Relaxed crystal structures

PbIn2Te4 (P-3m1), relaxed in r2SCAN+rVV10:
{"group": "P-3m1", "cell": {"a": 4.47, "c": 14.981}, "sites": [["In", "2d", "1/3", "2/3", 0.3041], ["Pb", "1a", 0, 0, 0], ["Te", "2d", "1/3", "2/3", 0.1233], ["Te", "2d", "1/3", "2/3", 0.6111]]}

Bi2HgTe4 (P3m1), relaxed in r2SCAN+rVV10:
{"group": "P3m1", "cell": {"a": 4.488, "c": 14.008}, "sites": [["Te", "1a", 0, 0, 0], ["Bi", "1b", "1/3", "2/3", 0.1172], ["Te", "1c", "2/3", "1/3", 0.2666], ["Bi", "1a", 0, 0, 0.403], ["Te", "1b", "1/3", "2/3", 0.5239], ["Hg", "1b", "1/3", "2/3", 0.7369], ["Te", "1c", "2/3", "1/3", 0.8034]]}

Bi2HgTe4 (P63mc), relaxed in r2SCAN+rVV10:
{"group": "P6_3mc", "cell": {"a": 4.476, "c": 28.574}, "sites": [["Te", "2b", "1/3", "2/3", 0], ["Bi", "2b", "1/3", "2/3", 0.5577], ["Te", "2a", 0, 0, 0.1306], ["Bi", "2b", "1/3", "2/3", 0.198], ["Te", "2b", "1/3", "2/3", 0.7572], ["Hg", "2b", "1/3", "2/3", 0.8618], ["Te", "2a", 0, 0, 0.3953]]}

Bi2HgTe4 (P-3m1), relaxed in r2SCAN+rVV10:
{"group": "P-3m1", "cell": {"a": 4.468, "c": 27.611}, "sites": [["Hg", "2d", "1/3", "2/3", 0.9623], ["Te", "2d", "1/3", "2/3", 0.0765], ["Te", "2c", 0, 0, 0.1809], ["Bi", "2d", "1/3", "2/3", 0.7584], ["Te", "2d", "1/3", "2/3", 0.3143], ["Bi", "2c", 0, 0, 0.3871], ["Te", "2d", "1/3", "2/3", 0.5522]]}

TlPb2Te4 (R-3m), relaxed in r2SCAN+rVV10:
{"group": "R-3m", "cell": {"a": 4.552, "c": 79.086}, "sites": [["Te", "3a", 0, 0, 0], ["Te", "6c", 0, 0, 0.3544], ["Tl", "6c", 0, 0, 0.7149], ["Te", "6c", 0, 0, 0.0714], ["Pb", "6c", 0, 0, 0.4283], ["Te", "6c", 0, 0, 0.7856], ["Pb", "6c", 0, 0, 0.1428], ["Te", "3b", 0, 0, 0.5]]}

TlPb2Te4 (R-3m), no spin, relaxed in r2SCAN+rVV10:
{"group": "R-3m", "cell": {"a": 4.526, "c": 81.596}, "sites": [["Te", "3a", 0, 0, 0], ["Te", "6c", 0, 0, 0.3539], ["Tl", "6c", 0, 0, 0.0512], ["Te", "6c", 0, 0, 0.7404], ["Pb", "6c", 0, 0, 0.4301], ["Te", "6c", 0, 0, 0.1202], ["Pb", "6c", 0, 0, 0.81], ["Te", "3b", 0, 0, 0.5]]}

TlPb2Te4 (P-3m1), no spin, relaxed in r2SCAN+rVV10:
{"group": "P-3m1", "cell": {"a": 4.518, "c": 26.888}, "sites": [["Tl", "2d", "1/3", "2/3", 0.1439], ["Pb", "2d", "1/3", "2/3", 0.5712], ["Pb", "2d", "1/3", "2/3", 0.7174], ["Te", "1a", 0, 0, 0], ["Te", "1b", 0, 0, 0.5], ["Te", "2c", 0, 0, 0.2125], ["Te", "2d", "1/3", "2/3", 0.356], ["Te", "2d", "1/3", "2/3", 0.9373]]}

TlPb2Te4 (P-3m1), relaxed in r2SCAN+rVV10:
{"group": "P-3m1", "cell": {"a": 4.48, "c": 27.464}, "sites": [["Te", "1a", 0, 0, 0], ["Te", "2d", "1/3", "2/3", 0.9377], ["Tl", "2d", "1/3", "2/3", 0.1437], ["Te", "2c", 0, 0, 0.214], ["Pb", "2d", "1/3", "2/3", 0.285], ["Te", "2d", "1/3", "2/3", 0.6422], ["Pb", "2d", "1/3", "2/3", 0.4296], ["Te", "1b", 0, 0, 0.5]]}

Pb2BiTe4 (R-3m), relaxed in r2SCAN+rVV10:
{"group": "R-3m", "cell": {"a": 4.535, "c": 83.243}, "sites": [["Te", "6c", 0, 0, 0.0166], ["Pb", "6c", 0, 0, 0.7042], ["Te", "6c", 0, 0, 0.3944], ["Pb", "6c", 0, 0, 0.0838], ["Te", "6c", 0, 0, 0.7733], ["Bi", "6c", 0, 0, 0.4638], ["Te", "6c", 0, 0, 0.1501]]}
